Relaxed surfaces of Ta2ZnZr3Hf2O16 (P-1)

Miller indices refer to the conventional cell with roughly a = 19.8 Å, b = 5.2 Å, c = 5.0 Å, alpha = 90.1°, beta = 90.7°, gamma = 89.8°. A slab's termination, or an adsorbate's site, needn't be the most stable one. Unless it was free, the lattice is the bulk crystal's, which may come from another functional.

A (41-1) slab (16 Hf, 128 O, 16 Ta, 8 Zn and 24 Zr atoms), relaxed in r2SCAN:
192
Lattice="7.2358 0 0 -0.7024 24.531 0 0 0 26.2316" pbc="T T F"
O 5.825 10.348 7.486
O 4.2 13.03 7.495
O 4.592 7.913 7.801
O 2.426 10.174 7.823
O 6.721 14.421 7.755
O 1.869 17.558 7.825
O 4.551 20.698 7.774
O 4.435 1.36 7.865
O 5.543 17.206 7.923
O 2.37 23.137 7.889
O 5.17 23.609 7.853
O 7.098 1.999 7.992
O 2.163 5 8.011
O 5.909 4.754 8.074
O 2.159 15.152 8.062
O 0.54 7.904 8.331
Ta 4.207 9.777 8.421
Hf 0.336 16.152 8.422
Zr 0.329 9.975 8.516
Zn 2.577 13.331 8.493
O 0.142 20.419 8.45
O 2.371 2.587 8.575
Hf 3.63 16.45 8.623
Ta 3.944 22.303 8.6
Zr 0.595 3.763 8.739
Ta 5.565 13.276 8.688
Hf 5.623 19.162 8.697
Zr 2.777 0.506 8.778
Ta 6 0.762 8.846
Zr 5.869 6.699 8.803
Zr 4.018 3.768 8.851
Zn -0.011 22.307 8.936
Zr 2.157 6.751 9.022
Hf 1.745 19.235 8.982
O -0.053 12.026 9.169
O 0.06 24.264 9.22
O 3.735 18.453 9.265
O 4.672 14.836 9.425
O 4.077 5.815 9.489
O 4.266 11.47 9.544
O 0.092 18.079 9.518
O 0.421 5.736 9.715
O 2.719 21.04 9.7
O 3.18 8.591 9.795
O 5.895 9.309 9.764
O 5.325 2.607 9.868
O 3.589 24.224 9.867
O 5.416 22.094 9.982
O 0.412 15.402 10.246
O 2.087 13.093 10.377
O 1.143 10.289 10.492
O 2.891 16.431 10.571
O 0.664 3.25 10.706
O 5.456 19.473 10.743
O 2.192 1.134 10.802
O 0.916 22.624 10.834
O 6.449 0.665 10.884
O 3.245 3.958 10.891
O 5.744 6.974 10.934
O 5.781 13.1 10.862
O 1.835 19.037 11.041
O 2.184 6.714 11.136
Ta 0.38 12.107 11.151
O 5.535 17.033 11.259
Zr 3.783 12.194 11.418
Zn 5.6 15.092 11.367
Ta 0.185 24.28 11.433
Hf 3.855 18.142 11.492
Zr 2.284 8.907 11.613
O 5.879 4.647 11.697
Zr 4.126 5.805 11.704
Zr 5.646 8.943 11.733
Ta 1.751 15.2 11.699
Hf -0.117 18.317 11.65
Hf 2.019 21.133 11.671
Zr 6.1 2.625 11.801
Zr 0.296 5.937 11.837
Hf 5.316 21.332 11.833
O 3.977 10.196 11.886
Zn 3.446 24.364 11.873
Ta 2.217 2.748 12.047
O 3.606 22.424 12.06
O 0.358 8.067 12.249
O 3.502 14.304 12.161
O 0.033 20.398 12.201
O 6.578 10.909 12.314
O 0.456 13.835 12.306
O 4.089 1.913 12.356
O 0.993 16.785 12.447
O 4.003 7.775 12.507
O 1.957 11.739 12.514
O 3.718 20.003 12.46
O 6.291 23.139 12.632
O 0.545 1.786 12.757
O 1.533 4.545 12.792
O 1.595 24.218 12.887
O 3.797 17.338 13.345
O 4.562 12.479 13.439
O 5.55 15.238 13.474
O 6.337 18.416 13.599
O 4.138 5.285 13.718
O 2.092 9.249 13.725
O 5.102 0.239 13.785
O 1.674 21.552 13.771
O 5.639 3.189 13.926
O 6.753 6.115 13.918
O 2.006 15.111 13.875
O 5.737 8.957 13.983
O 5.36 21.157 14.031
O 2.594 2.72 14.071
Ta 3.878 14.276 14.185
O 1.786 19.131 14.172
O 2.118 6.828 14.346
Zr 5.799 11.088 14.395
Zr -0.005 14.399 14.431
Zn 1.946 17.191 14.359
Hf 0.077 20.223 14.399
Ta 4.344 1.824 14.533
Zr 0.449 8.081 14.498
Zr 1.969 11.22 14.528
O 0.216 12.378 14.535
Zr 3.812 8.117 14.619
Hf 3.374 20.422 14.56
Hf 5.509 23.238 14.581
Hf 1.538 23.413 14.74
Zr 2.312 4.83 14.814
Ta 5.208 17.275 14.799
Zn 0.495 1.932 14.865
O -0.142 24.522 14.973
Ta 5.715 4.917 15.081
O 3.911 10.311 15.095
O 3.558 22.518 15.19
O 0.351 10.05 15.298
O 2.85 13.067 15.341
O -0.354 16.359 15.348
O 0.315 3.924 15.37
O 3.903 15.891 15.43
O 4.476 18.931 15.398
O 5.431 13.774 15.526
O -0.063 22.082 15.489
O 3.204 0.593 15.661
O 4.952 6.735 15.74
O 4.008 3.931 15.855
O 5.683 1.622 15.986
O -0.024 19.461 16.249
O 2.915 8.433 16.436
O 0.77 14.417 16.363
O 1.804 17.332 16.364
O 0.2 7.715 16.468
O 5.674 11.288 16.517
O 2.673 20.515 16.532
O 1.829 5.554 16.688
O 2.019 11.209 16.743
O 5.3 23.476 16.714
O 1.423 2.188 16.806
O 5.332 17.292 17.012
O 1.658 23.102 16.966
O 6.148 4.998 17.063
Zr 3.938 10.273 17.209
Hf 3.648 22.32 17.25
Zn 5.403 19.248 17.295
Zr 0.227 10.325 17.429
Zr 2.078 13.256 17.38
Ta 0.095 16.262 17.386
Ta 0.531 3.748 17.544
Zr 5.5 13.261 17.493
Zr 3.319 16.518 17.453
Hf -0.23 22.393 17.535
Hf 2.465 0.575 17.608
Ta 1.448 19.252 17.632
Zn 3.518 3.693 17.738
Zr 5.766 7.049 17.715
O 3.724 14.437 17.656
Hf 5.759 0.872 17.81
Ta 1.888 7.247 17.81
O 5.25 21.136 17.782
O 5.555 9.12 17.901
O 3.936 1.872 18.17
O 3.932 12.024 18.221
O 0.186 12.27 18.158
O 6.233 15.025 18.24
O 3.023 18.418 18.343
O -0.151 24.349 18.309
O 3.669 6.85 18.409
O 1.504 9.111 18.43
O 1.66 15.664 18.367
O 0.223 17.947 18.379
O 3.523 23.997 18.407
O 6.61 2.603 18.477
O 0.841 20.857 18.457
O 1.895 3.994 18.737
O 0.27 6.676 18.746

A (41-1) slab (16 Hf, 128 O, 16 Ta, 8 Zn and 24 Zr atoms), relaxed in r2SCAN with the first 90 atoms held:
192
Lattice="7.2358 0 0 -0.7024 24.531 0 0 0 27.4215" pbc="T T F"
O 1.918 5.335 11.305
O 2.96 8.259 11.328
O 0.858 14.623 11.304
O 2.598 20.58 11.289
O 1.352 2.363 11.367
O 5.526 11.346 11.415
O 5.163 23.675 11.395
O 6.061 4.847 11.509
O 1.951 11.057 11.649
O 5.472 17.263 11.688
O 1.594 23.282 11.658
O 5.275 21.267 11.913
O 5.62 8.924 11.963
Ta 0.105 16.42 12.016
Ta 0.589 3.962 12.064
Zr 3.889 10.14 12.118
Zn 5.403 19.338 12.107
Hf 3.571 22.388 12.083
Hf 2.412 0.823 12.24
Zr 5.812 6.891 12.228
Zr 2.007 13.152 12.209
Hf -0.363 22.585 12.239
Zr 0.043 10.256 12.269
Zr 3.473 16.517 12.251
Hf 5.715 1.02 12.395
Zn 3.882 4.07 12.372
Zr 5.396 13.268 12.361
Ta 1.461 19.446 12.414
Ta 1.945 6.988 12.463
O 3.666 14.485 12.516
O 4.01 2.141 12.566
O 0.455 0.126 12.82
O 3.813 6.145 12.79
O 0.099 12.351 12.83
O 3.224 18.561 12.97
O 3.759 12.063 13.064
O 0.697 21.045 13.112
O 3.419 24.264 13.084
O 6.688 2.828 13.19
O 0.254 6.039 13.214
O 1.191 8.786 13.175
O 6.325 15.15 13.151
O 0.131 18.073 13.174
O 1.998 3.938 13.441
O 1.689 16.044 13.386
O 3.835 9.492 14.036
O 3.527 21.598 13.981
O 5.394 7.463 14.248
O 4.334 16.751 14.247
O 5.271 19.497 14.208
O 6.073 22.708 14.232
O 2.105 1.272 14.338
O 4.828 4.491 14.31
O 6.436 10.387 14.271
O 1.766 13.474 14.358
O 2.301 6.975 14.452
O 5.772 0.879 14.601
O 5.426 13.185 14.592
O 1.712 19.391 14.631
O 1.859 11.052 14.906
O 1.515 23.395 14.856
Ta 4.064 6.09 15.007
Ta 3.58 18.548 14.959
Zn 1.642 21.466 15.05
Hf -0.19 24.516 15.026
Zr 0.129 12.268 15.061
Hf 3.815 0.182 15.182
Hf 5.888 2.951 15.183
Zr 2.052 9.019 15.171
Zr 3.518 12.385 15.212
Zr 5.482 15.28 15.152
Zr -0.287 18.645 15.194
Hf 1.954 3.148 15.338
Zn 0.122 6.199 15.315
Zr 1.636 15.396 15.304
Ta 5.42 9.116 15.406
Ta 4.936 21.574 15.357
O 0.25 4.269 15.508
O -0.095 16.613 15.459
O 0.053 8.273 15.733
O 3.931 2.254 15.763
O 3.574 14.479 15.773
O -0.536 20.689 15.913
O 0.361 1.861 16.027
O -0.001 14.191 16.007
O 2.927 4.957 16.133
O 4.667 10.914 16.118
O 2.564 17.278 16.094
O 3.607 20.201 16.117
O 4.172 23.173 16.055
O 5.564 14.91 8.242
O 3.91 17.337 8.196
O 4.161 5.38 8.32
O 4.927 0.291 8.368
O 5.599 3.194 8.396
O 4.434 12.393 8.397
O 2.741 2.757 8.459
O 6.795 6.224 8.519
O 1.916 9.308 8.493
O 2.127 14.671 8.533
O 6.419 18.63 8.455
O 1.604 21.694 8.484
O 5.635 9.048 8.581
O 5.257 21.385 8.596
O 1.866 19.281 8.85
O 0.551 0.063 9.047
O 2.155 6.843 9.01
O 0.252 12.304 8.968
Ta 4.349 1.959 9.147
Ta 3.923 14.202 9.101
Hf 0.062 20.306 9.132
Zr 0.349 7.983 9.179
Zr 2.497 4.699 9.293
Zr 5.629 11.01 9.295
Zr 0.05 14.409 9.26
Zn 2.27 17.42 9.268
Hf 3.356 20.591 9.314
Hf 5.328 23.354 9.313
Ta 5.713 4.94 9.388
Zr 3.742 8.089 9.357
Ta 5.26 17.49 9.418
Zn 0.393 2.003 9.49
Zr 1.871 11.07 9.517
Hf 1.471 23.431 9.568
O 0.413 3.975 9.754
O 3.804 10.184 9.939
O 3.448 22.604 9.922
O -0.25 16.392 9.98
O 0.191 10.025 10.172
O 4.427 19.044 10.196
O -0.169 22.285 10.159
O 3.117 0.688 10.272
O 4.967 6.773 10.306
O 2.881 12.943 10.341
O 3.881 15.873 10.263
O 4.008 3.856 10.371
O 5.592 13.804 10.45
O 5.831 1.71 10.529
O 0.084 19.575 10.991
O 0.388 7.436 11.099
O 1.787 17.427 11.24
O 3.737 8.109 16.182
O 5.136 18.1 16.323
O 5.441 5.962 16.43
O -0.306 23.826 16.893
O -0.067 11.732 16.972
O 3.11 0.317 17.149
O 2.643 12.593 17.081
O 0.557 18.763 17.115
O 1.517 21.68 17.051
O 1.097 6.492 17.226
O 1.644 9.663 17.159
O 5.334 15.511 17.249
O 5.693 3.251 17.263
O 5.775 9.144 17.442
O 2.076 2.932 17.499
O 1.721 15.353 17.483
O 5.112 21.561 17.667
Hf 4.054 2.106 17.853
Zr 3.653 14.466 17.905
Zn 5.132 23.534 17.932
Ta 0.265 8.046 18.003
Ta -0.188 20.596 18.033
Hf 0.197 2.182 18.108
Hf 2.169 4.946 18.107
Zr -0.105 14.526 18.127
Zr 1.783 17.447 18.065
Zr 3.028 20.837 18.129
Zn 3.255 8.116 18.154
Zr 5.475 11.127 18.162
Zr 5.176 17.553 18.243
Hf 5.463 5.23 18.29
Ta 1.602 11.334 18.32
Ta 1.176 23.578 18.274
O 5.676 0.942 18.374
O 3.37 18.693 18.412
O 5.272 13.233 18.453
O 3.659 6.256 18.571
O 0.268 4.151 18.825
O -0.111 16.488 18.84
O 3.921 3.843 18.937
O 3.398 10.865 18.888
O 3.609 16.229 18.929
O 5.966 19.312 18.903
O 6.342 6.906 18.967
O 1.091 13.143 19.025
O -0.074 22.342 19.026
O 2.784 22.779 18.962
O 1.3 0.714 19.054
O 1.364 20.156 19.101
O 1.615 8.199 19.226
O -0.039 10.626 19.18

A (4-11) slab (16 Hf, 128 O, 16 Ta, 8 Zn and 24 Zr atoms), relaxed in r2SCAN:
192
Lattice="7.2358 0 0 0.4382 24.7116 0 0 0 26.3091" pbc="T T F"
O 3.179 23.024 7.507
O 3.051 10.956 7.585
O 5.887 9.568 7.712
O 4.596 0.568 7.806
O 4.914 13.028 7.787
O 6.058 21.755 7.759
O 0.944 0.751 8.03
O 3.652 3.407 7.999
O 4.037 6.499 8.004
O 3.925 15.806 7.963
O 0.99 6.526 8.115
O 1.175 13.218 8.069
O 1.193 18.796 8.102
O 4.692 18.913 8.053
O 6.414 3.439 8.434
O 1.468 8.997 8.4
Zn 6.831 8.147 8.542
O 1.477 21.161 8.512
Hf 4.725 10.727 8.647
O 6.549 15.93 8.61
Zr 6.778 20.08 8.58
Zr 4.835 23.094 8.608
Zr 1.582 23.378 8.623
Zr 2.921 1.568 8.671
Hf 1.425 11.143 8.654
Hf 3.26 13.887 8.656
Zr 6.245 1.396 8.76
Hf 6.491 13.78 8.82
Ta 4.451 4.871 8.912
Ta 4.879 17.09 8.891
Ta 2.818 19.746 8.908
Ta 2.565 7.533 8.956
Zn 1.002 16.995 9.043
Zr 0.666 4.773 9.073
O 6.561 11.73 9.337
O 6.747 24.001 9.295
O 3.066 17.835 9.491
O 4.04 21.173 9.536
O 6.167 5.752 9.573
O 3.862 8.902 9.563
O 3.089 24.367 9.632
O 2.71 5.397 9.687
O 1.667 2.857 9.806
O 2.817 12.181 9.776
O 6.453 18.249 9.784
O 2.05 15.231 9.853
O 4.8 14.114 10.022
O 4.55 1.664 10.057
O 6.7 20.846 10.422
O 6.489 8.532 10.479
O 1.895 7.455 10.725
O 1.128 10.568 10.704
O 2.189 19.721 10.731
O 1.328 22.923 10.712
O 7.135 1.249 10.817
O 4.63 4.228 10.784
O 7.398 13.631 10.83
O 4.764 16.701 10.883
O 4.888 23.222 10.928
O 4.7 10.911 10.958
O 0.549 4.651 11.132
O 1.072 17.148 11.139
O 4.6 6.741 11.438
Hf 4.748 8.814 11.536
Hf 6.624 11.693 11.476
Zr 6.768 24.091 11.453
Ta 1.335 14.964 11.594
Zr 3.072 17.865 11.634
O 4.822 19.11 11.578
Zr 4.911 21.131 11.591
Ta 0.932 2.729 11.692
Zn 2.725 5.703 11.717
Ta 6.451 17.728 11.715
Zr 2.956 23.976 11.694
O 2.531 1.279 11.805
Ta 6.006 5.471 11.811
Hf 2.729 11.601 11.755
Zr 1.025 21.066 11.85
Zr 4.304 2.512 11.916
Hf 0.778 8.733 11.853
Zn 4.655 14.659 11.851
O 2.743 13.691 11.99
O 6.724 15.787 12.24
O 2.758 9.497 12.319
O 2.968 21.809 12.317
O 6.298 3.304 12.39
O 2.592 3.687 12.449
O 6.53 22.157 12.546
O 7.181 6.818 12.567
O 6.305 9.857 12.609
O 7.431 19.206 12.577
O 5.228 0.645 12.715
O 5.602 12.98 12.747
O 2.751 16.137 12.691
O 0.999 11.803 12.829
O 1.199 24.14 12.87
O 2.868 18.811 13.439
O 2.629 6.436 13.48
O 0.877 2.102 13.618
O 5.262 5.26 13.562
O 5.636 17.594 13.594
O 4.56 8.382 13.7
O 3.683 11.421 13.742
O 3.871 23.745 13.732
O 4.773 20.794 13.763
O 1.037 14.552 13.86
O 4.566 14.935 13.919
O 0.87 8.742 13.991
O 1.099 21.141 13.992
O 4.14 2.452 14.069
O 0.885 4.549 14.319
Zr 6.56 15.727 14.393
Zn 6.209 3.58 14.458
Hf 2.85 9.506 14.456
Ta 4.859 12.768 14.498
O 1.098 16.96 14.504
Zr 3.042 21.885 14.459
Ta 4.413 0.511 14.594
Hf 0.9 6.638 14.554
Zn 0.904 12.536 14.592
Ta 2.696 15.511 14.617
Zr 1.111 18.975 14.615
Zr 0.557 0.374 14.675
Ta 2.293 3.276 14.715
Zr 6.391 21.82 14.718
O 6.48 23.84 14.731
Hf 4.24 6.546 14.833
Hf 6.117 9.426 14.773
O 6.264 11.498 14.871
Zr 4.534 18.86 14.856
O 2.557 1.091 15.17
O 3.079 13.589 15.177
O 6.1 1.538 15.426
O 6.164 7.328 15.351
O 6.414 19.729 15.381
O 3.466 4.608 15.479
O 6.234 14.011 15.525
O 3.729 16.991 15.492
O 2.5 7.671 15.605
O 1.733 10.785 15.584
O 2.738 20.028 15.597
O 1.877 23.23 15.578
O 4.375 9.707 15.83
O 4.602 22.104 15.887
O 6.064 4.125 16.287
O 6.314 16.576 16.252
O 1.579 3.008 16.457
O 0.812 6.058 16.533
O 1.961 15.382 16.503
O 4.849 24.702 16.525
O 0.918 12.842 16.623
O 7.002 9.337 16.746
O 4.697 12.487 16.736
O 0.977 18.584 16.677
O 0.562 0.404 16.818
O 7.262 21.778 16.773
O 4.303 6.509 16.972
O 4.555 18.95 17.014
Zr 2.963 13.466 17.236
Zn 2.626 1.244 17.266
Ta 5.986 1.15 17.418
Ta 1.063 10.707 17.353
Ta 6.413 13.368 17.397
Ta 1.248 23.205 17.401
Hf 4.373 4.459 17.489
Zr 4.619 16.843 17.549
Zr 0.707 16.671 17.639
O 4.315 2.309 17.699
Hf 0.368 4.353 17.653
Hf 2.203 7.096 17.655
Hf 6.139 7.513 17.662
Zr 2.485 19.573 17.686
Zr 6.467 19.857 17.701
Zr 4.525 22.871 17.729
Zn 4.033 10.092 17.767
O 2.59 21.79 17.797
O 2.161 9.242 17.909
O 4.45 14.8 17.875
O 2.453 5.021 18.24
O 2.638 11.713 18.194
O 2.874 24.155 18.207
O 6.94 2.434 18.346
O 6.827 11.74 18.305
O 7.212 14.833 18.31
O 2.684 17.489 18.279
O 6.611 24.038 18.256
O 5.95 5.211 18.522
O 6.268 17.672 18.503
O 5.244 21.195 18.55
O 4.977 8.671 18.597
O 0.578 7.283 18.724
O 0.888 19.927 18.802

A (1-10) slab (12 Hf, 96 O, 12 Ta, 6 Zn and 18 Zr atoms), relaxed in r2SCAN:
144
Lattice="5.0267 0 0 0.2259 20.5572 0 0 0 30.3571" pbc="T T F"
O 2.929 12.398 6.659
Zn 3.318 14.105 6.862
O 3.733 15.748 7.312
O 2.706 2.628 7.435
O 4.829 4.868 7.925
Zr 1.563 1.177 8.307
Hf 3.309 11.557 8.381
O 0.983 17.349 8.636
Ta 3.717 3.648 8.72
O 5.022 7.461 8.672
O 2.26 9.869 8.845
O 2.933 20.186 8.763
O 0.481 20.215 8.929
O 4.891 2.13 9.037
O 4.758 10.285 8.997
O 4.518 13.042 9.036
Zr 4.384 16.297 9.042
O 2.527 6.891 9.266
Ta 0.895 6.011 9.373
O 2.114 4.321 9.624
Hf 3.668 8.599 9.601
Zr 1.631 18.731 9.852
O 2.352 1.827 10.029
O 2.297 12.291 10.015
O 3.525 17.791 10.109
Zr 3.955 0.411 10.283
O 0.311 14.973 10.276
O 2.832 15.011 10.329
O 4.679 4.359 10.395
Hf 1.169 10.62 10.534
Ta 3.976 13.462 10.794
O 0.661 6.446 11.207
Zr 1.223 3.123 11.285
O 4.951 9.038 11.342
O 2.467 9.052 11.259
O 4.482 11.617 11.382
O 0.968 17.25 11.416
O 0.366 19.709 11.421
O 2.87 19.776 11.507
O 4.583 1.889 11.688
Ta 1.529 15.392 11.786
Zn 3.936 5.36 11.917
Zr 4.06 18.131 12.178
O 0.172 13.953 12.369
O 1.899 11.066 12.492
O 3.303 16.293 12.548
O 2.599 4.004 12.576
Hf 1.311 7.839 12.552
O 2.686 13.851 12.635
O 2.069 1.611 12.688
O 3.179 6.885 12.72
Hf 3.723 10.145 12.723
O 0.121 3.902 13.013
Zr 1.526 20.341 13.101
Ta 3.775 2.479 13.511
Zn 1.302 12.507 13.621
O 0.86 15.934 13.688
O 2.724 18.712 13.793
O 4.352 0.659 13.919
O 0.676 6.327 13.943
O 5.084 8.858 13.933
O 5.225 18.713 13.912
Zr 3.997 14.849 13.995
O 2.573 8.85 14.058
O 4.388 11.555 14.07
Ta 1.337 4.553 14.546
Hf 3.837 7.209 14.674
O 2.359 2.83 14.936
O 3.087 5.309 14.951
Zr 1.47 17.389 15.006
O 1.802 0.178 15.122
O 4.872 2.982 15.201
O 0.308 13.579 15.156
O 3.378 16.383 15.236
O 2.093 11.252 15.406
O 2.822 13.731 15.421
Zr 3.937 19.73 15.352
Hf 1.343 9.352 15.683
Ta 3.843 12.008 15.811
O 0.792 5.006 16.287
O 2.607 7.711 16.299
Zr 1.183 1.711 16.362
O 0.096 7.703 16.424
O 4.504 10.234 16.414
O 0.829 15.902 16.438
O 5.208 18.405 16.445
O 2.682 18.406 16.564
O 4.32 0.627 16.669
Zn 3.879 4.053 16.736
Ta 1.405 14.082 16.846
O 5.059 12.659 17.344
Zr 3.88 16.777 17.256
Hf 1.458 6.416 17.634
O 2.001 9.676 17.637
O 2.494 2.71 17.722
O 3.111 14.95 17.67
O 1.877 0.268 17.809
Hf 3.87 8.722 17.805
O 2.582 12.557 17.781
O 3.282 5.495 17.865
O 5.008 2.608 17.988
Zr 1.347 18.988 18.179
Zn 1.244 11.201 18.44
Ta 3.651 1.169 18.571
O 0.598 14.672 18.669
O 2.536 17.342 18.85
O 5.04 17.409 18.936
O 4.438 19.868 18.941
O 0.699 4.944 18.975
O 0.229 7.523 19.015
O 2.713 7.509 19.098
Zr 3.957 13.438 19.072
O 4.519 10.115 19.15
Ta 1.204 3.099 19.564
Hf 4.012 5.941 19.823
O 2.349 1.55 20.028
O 0.502 12.202 19.962
O 4.869 1.588 20.081
Zr 1.226 16.15 20.075
O 1.881 19.327 20.248
O 2.884 4.27 20.342
O 2.828 14.734 20.328
Zr 3.776 18.387 20.505
O 3.067 12.24 20.733
Hf 1.513 7.962 20.756
Ta 4.285 10.55 20.984
O 2.654 9.67 21.092
Zr 0.796 0.264 21.315
O 0.662 3.519 21.321
O 0.29 14.431 21.32
O 0.423 6.276 21.36
O 4.925 16.903 21.429
O 2.92 6.692 21.512
Ta 1.463 12.913 21.637
O 2.473 16.932 21.594
O 0.159 9.1 21.685
O 4.423 19.769 21.721
Hf 1.871 5.004 21.976
Zr 3.618 15.384 22.05
O 0.352 11.693 22.432
O 2.474 13.933 22.922
O 1.448 0.813 23.045
Zn 1.862 2.456 23.496
O 2.251 4.163 23.698

A (-411) slab (16 Hf, 128 O, 16 Ta, 8 Zn and 24 Zr atoms), relaxed in r2SCAN with the first 76 atoms held:
192
Lattice="7.2691 0 0 0.7154 24.5009 0 0 0 26.3233" pbc="T T F"
O 4.67 0.587 11.074
O 1.402 6.744 11.12
O 1.781 18.949 11.165
O 5.204 12.834 11.35
Zr 3.217 12.05 11.494
Ta 5.067 14.879 11.523
O 5.36 16.817 11.514
Hf 7.077 18.113 11.485
O 5.003 4.519 11.563
Zr 6.733 5.838 11.569
Zr 1.33 8.831 11.639
Hf 1.648 21.058 11.617
Ta 4.788 2.554 11.736
Ta 7.109 12.239 11.654
Zn 1.758 15.136 11.722
Zn 3.585 24.158 11.668
Zr 3.299 5.962 11.751
Zr 5.164 8.955 11.821
O 6.894 10.274 11.827
Hf 3.696 18.236 11.773
Zr 1.411 2.742 11.896
Hf 5.536 21.181 11.906
O 7.253 22.476 11.876
Ta 7.545 24.415 11.867
O 6.693 1.959 12.04
O 3.562 20.344 12.225
O 3.226 8.049 12.271
O 7.227 14.206 12.316
O 6.842 7.773 12.523
O 7.215 19.989 12.54
O 3.315 13.975 12.568
O 2.123 4.62 12.709
O 4.2 10.678 12.673
O 4.563 22.85 12.721
O 3.199 1.845 12.763
O 1.498 11.798 12.821
O 2.62 16.814 12.796
O 1.807 24.107 12.957
O 7.313 17.3 13.366
O 5.784 0.093 13.527
O 6.907 5.108 13.503
O 6.282 12.286 13.615
O 5.205 15.061 13.56
O 4.557 18.557 13.602
O 4.204 6.228 13.651
O 5.09 2.931 13.755
O 1.563 9.133 13.8
O 1.904 21.418 13.783
O 1.177 2.7 14.007
O 5.178 8.858 14.053
O 5.557 21.063 14.098
O 1.712 14.947 14.283
Zr 6.994 14.164 14.427
O 1.867 18.931 14.447
Hf 3.584 20.226 14.418
O 1.511 6.632 14.497
Zr 3.241 7.951 14.502
Ta 1.574 16.992 14.456
Zn 6.647 1.77 14.601
Zr 5.106 10.944 14.572
Ta 3.616 14.352 14.587
Hf 5.424 23.171 14.55
Ta 1.296 4.667 14.669
Zr 7.075 8.076 14.684
Zn 5.534 17.249 14.655
Hf 7.472 20.349 14.706
O 3.045 0.089 14.809
Ta 3.337 2.028 14.8
Zr 5.187 4.856 14.829
Zr 1.671 11.068 14.754
O 3.401 12.388 14.76
Hf 2.043 23.294 14.839
O 3.2 4.072 14.973
O 7.003 10.162 15.204
O 3.735 16.319 15.25
O 7.339 22.458 15.158
O 6.897 12.021 7.466
O 4.626 10.643 7.581
Zn 5.188 12.85 7.637
O 4.117 14.333 7.566
O 6.688 0.891 7.741
O 6.013 8.115 7.716
O 6.209 20.24 7.652
O 3.922 2.11 7.783
O 5.012 4.798 8.014
O 1.448 4.962 7.963
O 1.522 10.529 8.01
O 5.303 23.13 8.023
O 1.89 16.949 8.068
O 5.42 16.969 8.068
O 1.928 23.099 8.056
O 1.008 14.309 8.268
O 3.074 8.103 8.439
Zr 6.573 9.93 8.407
Hf 3.681 15.946 8.527
O 3.344 20.423 8.476
O 1.237 2.448 8.648
Zr 3.086 3.617 8.619
Zn 6.789 21.814 8.633
Zr 4.983 6.695 8.708
Ta 3.282 10.065 8.743
Ta 1.143 12.509 8.719
Ta 0.858 0.354 8.843
Zr 4.883 0.641 8.824
Zr 6.919 3.816 8.825
Hf 5.336 19.001 8.751
Hf 7.307 16.106 8.853
Ta 3.664 22.432 8.883
Zr 1.487 6.739 8.991
Hf 1.876 19.02 9.048
O 2.889 0.002 9.112
O 3.116 12.087 9.221
O 7.203 18.232 9.298
O 6.813 5.957 9.362
O 3.195 5.751 9.637
O 3.565 18.009 9.629
O 0.51 8.624 9.683
O 0.877 20.752 9.717
O 5.607 2.608 9.774
O 6.998 11.613 9.786
O 6.011 14.853 9.836
O 4.978 9.663 9.881
O 7.358 24.109 9.869
O 5.152 21.776 10.053
O 3.483 15.209 10.41
O 3.114 3.05 10.592
O 2.74 22.506 10.623
O 0.407 4.134 10.725
O 2.533 10.162 10.675
O 1.392 13.035 10.661
O 0.751 16.401 10.674
O 5.096 7.043 10.837
O 5.465 19.281 10.841
O 1.237 0.819 10.851
O 3.308 9.863 15.486
O 7.167 16.087 15.473
O 3.655 22.126 15.482
O 0.385 0.505 15.649
O 5.872 6.744 15.649
O 0.728 12.772 15.598
O 7.012 3.871 15.663
O 5.291 13.857 15.731
O 6.379 18.901 15.7
O 4.922 1.697 15.913
O 3.968 19.631 16.27
O 3.427 7.243 16.442
O 2.393 2.053 16.487
O 1.406 5.293 16.538
O 2.798 14.298 16.549
O 1.762 17.298 16.454
O 0.625 8.282 16.64
O 0.973 20.655 16.606
O 5.21 11.155 16.687
O 5.555 23.398 16.695
O 1.591 10.949 16.961
O 1.916 23.175 17.025
O 5.288 4.819 17.102
O 5.516 16.905 17.211
Zr 6.918 10.167 17.333
Hf 7.244 22.388 17.276
Ta 5.456 18.975 17.44
Hf 1.097 0.8 17.47
Zr 1.486 13.091 17.498
Zr 3.522 16.265 17.5
Ta 7.547 16.553 17.48
Ta 7.261 4.397 17.604
Ta 5.122 6.841 17.58
Zr 3.421 10.211 17.615
Hf 3.784 22.406 17.572
Zr 5.318 13.289 17.704
O 7.168 14.458 17.676
Zn 2.331 19.593 17.69
Hf 4.723 0.96 17.796
O 5.776 20.984 17.847
Zr 1.832 6.976 17.916
O 5.33 8.804 17.885
O 0.127 2.597 18.055
O 6.883 6.378 18.313
O 3.393 12.108 18.309
O 3.817 18.277 18.301
O 7.191 18.308 18.268
O 3.7 24.438 18.255
O 7.23 24.458 18.256
O 6.956 11.944 18.36
O 4.482 14.796 18.54
O 2.392 8.791 18.608
O 1.717 16.015 18.582
Zn 3.217 4.056 18.686
O 3.779 6.263 18.742
O 2.911 21.167 18.671
O 4.287 2.574 18.757
O 1.508 4.885 18.857
